Relaxed point defects in NbZr3C4 (C2/m)

Each is one defect in a periodic cell, named by the atoms that it adds and removes. Nearby atoms may have rearranged, and its site needn't be the most stable one. Unless it was free, the lattice is the bulk crystal's, which may come from another functional.

One C vacancy (C35Nb9Zr27), relaxed in r2SCAN:
71
Lattice="0 -9.8558 0 -6.4488 4.9279 5.606 -16.3651 14.7836 0.0069" pbc="T T T"
Nb -5.55 -1.771 0.038
Nb -0.013 0 0.001
Nb -5.55 1.771 0.038
Nb -16.35 8.226 0.023
Nb -10.917 9.856 0.009
Nb -16.35 11.486 0.023
C -1.444 -8.219 0.669
C -1.429 -4.928 0.673
C -6.876 -3.257 0.665
C -1.444 -1.637 0.669
C -6.869 0 0.665
C -12.347 1.634 0.674
C -6.876 3.257 0.665
C -12.339 4.928 0.714
C -12.347 8.222 0.674
Zr -2.96 -6.582 1.394
Zr -2.96 -3.274 1.394
Zr -8.443 -1.634 1.388
Zr -8.443 1.634 1.388
Zr -13.885 3.283 1.395
Zr -8.425 4.928 1.409
Zr -13.885 6.573 1.395
Zr -13.869 9.856 1.399
Zr -2.921 0 1.467
C -4.48 -1.637 2.036
C -4.48 1.637 2.036
C -4.475 -4.928 2.063
C -9.935 0 2.056
C -9.931 3.289 2.077
C -15.388 4.928 2.064
C -9.931 6.567 2.077
C -15.389 8.21 2.059
C -15.389 11.501 2.059
Zr -11.42 4.928 2.727
Zr -5.935 -3.295 2.819
Zr -5.945 0 2.773
Zr -11.405 1.656 2.806
Zr -5.935 3.295 2.819
Zr -16.854 6.573 2.814
Zr -11.405 8.2 2.806
Zr -16.866 9.856 2.813
Zr -16.854 13.139 2.814
C -12.882 9.856 3.55
C -18.355 14.784 3.506
C -7.446 -1.66 3.554
C -7.446 1.66 3.554
C -12.865 3.288 3.569
C -7.437 4.928 3.551
C -12.865 6.567 3.569
C -18.334 8.216 3.557
C -18.334 11.496 3.557
Zr -8.945 0 4.21
Zr -8.867 3.22 4.183
Zr -14.375 4.928 4.216
Zr -8.867 6.636 4.183
Zr -14.41 8.225 4.199
Zr -19.846 9.856 4.22
Zr -14.41 11.487 4.199
Zr -19.856 13.135 4.227
Zr -19.856 16.433 4.227
C -10.466 1.649 4.935
C -15.929 6.574 4.938
C -10.466 8.207 4.935
C -15.922 9.856 4.938
C -21.366 11.503 4.936
C -15.929 13.138 4.938
C -21.38 14.784 4.934
C -21.366 18.065 4.936
Nb -11.883 0 5.599
Nb -17.354 8.203 5.592
Nb -17.354 11.509 5.592
